Relaxed point defects in Ni9GaB8 (Cmcm)

Each is one defect in a periodic cell, named by the atoms that it adds and removes. Nearby atoms may have rearranged, and its site needn't be the most stable one. Unless it was free, the lattice is the bulk crystal's, which may come from another functional.

One interstitial P atom (B48Ga6Ni54P), relaxed in r2SCAN with the lattice free:
109
Lattice="0 8.1098 0.0143 0 0.0189 10.7444 10.6638 -12.1648 -0.0215" pbc="T T T"
B 8.629 -9.44 0.524
B 5.024 -5.5 0.497
B 9.178 -5.5 0.497
B 1.501 -1.372 0.512
B 5.574 -1.331 0.538
B 2.037 2.683 0.519
Ni 7.101 -5.798 0.838
Ni 3.533 -1.689 0.855
Ni 0.006 2.366 0.862
Ni 9.308 -7.531 1.193
Ni 5.748 -3.435 1.204
Ni 8.454 -3.435 1.204
Ni 2.196 0.582 1.196
Ni 4.895 0.579 1.208
B 3.533 2.271 1.247
Ni 1.343 4.637 1.203
B 7.101 -1.669 1.296
B 0.005 6.326 1.254
B 10.661 -6.885 2.639
Ni 5.103 -5.4 2.63
Ni 9.099 -5.4 2.63
Ni 1.547 -1.355 2.647
Ni 8.67 -9.451 2.652
Ga 7.101 -7.38 2.691
B 7.101 -4.542 2.703
Ga 3.504 -3.315 2.661
B 7.101 -2.802 2.672
Ni 5.533 -1.341 2.666
B 3.539 -0.505 2.651
Ga 0.035 0.74 2.669
B 3.541 1.224 2.653
Ni 1.991 2.7 2.654
B -0.001 3.55 2.658
B 10.658 -5.832 4.044
B 7.101 -1.735 4.046
Ni 9.311 -7.518 4.091
Ni 5.739 -3.462 4.096
Ni 8.464 -3.462 4.096
Ni 2.198 0.586 4.106
Ni 4.892 0.591 4.106
B 3.544 2.278 4.058
Ni 1.34 4.641 4.113
Ni 7.101 -5.726 4.442
Ni 3.537 -1.682 4.447
Ni 0.002 2.373 4.454
B 8.623 -9.465 4.76
B 5.049 -5.421 4.751
B 9.153 -5.421 4.751
B 1.498 -1.366 4.775
B 5.579 -1.355 4.774
B 2.04 2.689 4.782
Ni 7.101 -8.069 5.309
Ni 0.002 0.012 5.31
Ni 3.536 4.067 5.318
B 5.018 -2.636 5.849
B 9.184 -2.636 5.849
B 8.624 -6.723 5.85
B 1.513 1.394 5.877
B 5.579 1.387 5.864
B 2.026 5.449 5.884
Ni 7.101 -2.292 6.094
Ni 10.654 -6.399 6.186
Ni 3.549 1.711 6.2
B 7.101 -6.307 6.541
Ni 5.718 -4.632 6.519
Ni 8.484 -4.632 6.519
Ni 2.19 -0.555 6.549
Ni 9.304 -8.681 6.553
B 3.523 -2.238 6.577
Ni 4.898 -0.571 6.567
B 0.015 1.816 6.584
Ni 1.349 3.5 6.556
P 7.101 -3.414 7.949
Ni 8.684 -6.728 7.982
B 7.101 -5.356 7.982
Ni 4.967 -2.722 8.025
Ni 9.235 -2.722 8.025
B 3.52 -1.195 8.012
Ga 7.101 -0.612 7.962
B 3.533 0.535 8.014
Ni 1.536 1.375 8.019
Ni 5.518 1.382 7.997
B 0.019 2.86 8.019
Ga 3.477 3.311 8.006
B 0.005 4.59 8.021
Ni 2.002 5.43 8.026
Ga 0.061 7.366 8.013
Ni 9.306 -8.671 9.436
B 7.101 -6.406 9.39
Ni 5.73 -4.668 9.485
Ni 8.472 -4.668 9.485
B 3.51 -2.227 9.451
Ni 2.187 -0.551 9.481
Ni 4.896 -0.561 9.451
B 0.028 1.828 9.459
Ni 1.352 3.504 9.488
Ni 10.656 -6.392 9.817
Ni 3.546 1.718 9.831
Ni 7.101 -2.286 9.884
B 8.631 -6.76 10.131
B 5.572 1.35 10.146
B 4.991 -2.57 10.201
B 9.212 -2.57 10.201
B 1.517 1.399 10.168
B 2.022 5.454 10.175
B 7.101 -4.049 10.729
Ni 10.652 -4.034 10.721
Ni 7.101 0.025 10.699
Ni 3.55 4.076 10.735

One interstitial F atom (B48FGa6Ni54), relaxed in r2SCAN with the lattice free:
109
Lattice="0.0161 8.0624 -0.0003 -0.0001 -0.0004 10.7235 10.6749 -12.0724 0.0006" pbc="T T T"
B 5.074 -5.381 0.548
B 9.172 -5.42 0.543
B 2.094 2.68 0.532
B 8.618 -9.452 0.566
B 1.496 -1.351 0.571
B 5.6 -1.344 0.554
Ni 0.048 2.421 0.772
Ni 7.102 -5.723 0.858
Ni 3.555 -1.67 0.862
Ni 8.227 -3.477 1.041
Ni 9.362 -7.519 1.191
Ni 5.685 -3.432 1.237
Ni 2.291 0.57 1.185
Ni 4.953 0.589 1.231
B 3.596 2.269 1.245
Ni 1.376 4.622 1.227
B 10.664 -5.811 1.281
B 7.101 -1.754 1.275
Ni 8.555 -9.326 2.691
Ga 7.08 -7.323 2.692
B 10.674 -6.856 2.692
Ni 8.866 -5.616 2.693
Ni 5.077 -5.364 2.692
B 7.012 -4.549 2.692
F 9.627 -3.67 2.694
Ga 3.569 -3.225 2.692
B 7.087 -2.827 2.692
Ni 1.597 -1.366 2.692
Ni 5.557 -1.342 2.692
B 3.591 -0.505 2.692
Ga 0.577 1.084 2.692
B 3.603 1.228 2.692
Ni 2.189 2.796 2.692
B 0.015 3.481 2.691
B 10.664 -5.811 4.103
Ni 5.684 -3.432 4.148
B 7.101 -1.753 4.108
B 3.596 2.269 4.14
Ni 9.361 -7.52 4.193
Ni 2.291 0.569 4.199
Ni 4.954 0.589 4.153
Ni 1.375 4.622 4.156
Ni 8.225 -3.478 4.344
Ni 7.102 -5.725 4.526
Ni 3.555 -1.669 4.52
Ni 0.049 2.421 4.613
B 8.618 -9.452 4.818
B 5.074 -5.38 4.837
B 9.172 -5.42 4.842
B 1.496 -1.351 4.813
B 5.601 -1.343 4.83
B 2.094 2.68 4.852
Ni 3.563 -4.001 5.443
Ni 0.01 -0.009 5.406
Ni 7.128 0.006 5.388
B 8.634 -6.697 5.937
B 5.064 -2.629 5.937
B 9.182 -2.64 5.918
B 1.521 1.396 5.934
B 5.63 1.391 5.931
B 2.052 5.421 5.925
Ni 7.089 -2.321 6.294
Ni 3.582 1.7 6.261
Ni 0.012 5.692 6.26
B 10.672 -10.308 6.647
Ni 9.3 -8.619 6.615
B 7.129 -6.272 6.649
Ni 5.784 -4.58 6.6
Ni 8.507 -4.601 6.622
Ni 2.197 -0.557 6.596
Ni 4.91 -0.551 6.606
Ni 1.378 3.477 6.635
B 3.543 -2.224 6.651
B 10.668 -9.257 8.054
Ni 8.692 -6.68 8.054
B 7.125 -5.221 8.054
B 7.13 -3.494 8.053
Ni 5.11 -2.654 8.054
Ni 9.126 -2.644 8.053
B 3.549 -1.183 8.054
Ga 7.123 -0.69 8.054
B 3.568 0.541 8.054
Ni 1.557 1.363 8.053
Ni 5.581 1.38 8.054
Ga 3.581 3.321 8.054
B 0.008 4.547 8.053
Ni 1.985 5.43 8.054
Ga 0.022 7.326 8.053
B 10.672 -10.308 9.461
Ni 9.3 -8.619 9.494
B 7.129 -6.272 9.46
Ni 5.784 -4.58 9.508
Ni 8.507 -4.6 9.486
B 3.543 -2.224 9.457
Ni 2.197 -0.556 9.511
Ni 4.91 -0.551 9.501
Ni 1.378 3.477 9.472
Ni 7.089 -2.321 9.814
Ni 3.582 1.7 9.847
Ni 0.013 5.692 9.847
B 8.634 -6.697 10.171
B 5.064 -2.629 10.171
B 9.182 -2.64 10.188
B 1.52 1.396 10.173
B 5.63 1.391 10.177
B 2.052 5.421 10.182
Ni 3.563 -4.001 10.666
Ni 0.01 -0.009 10.703
Ni 7.127 0.006 10.722
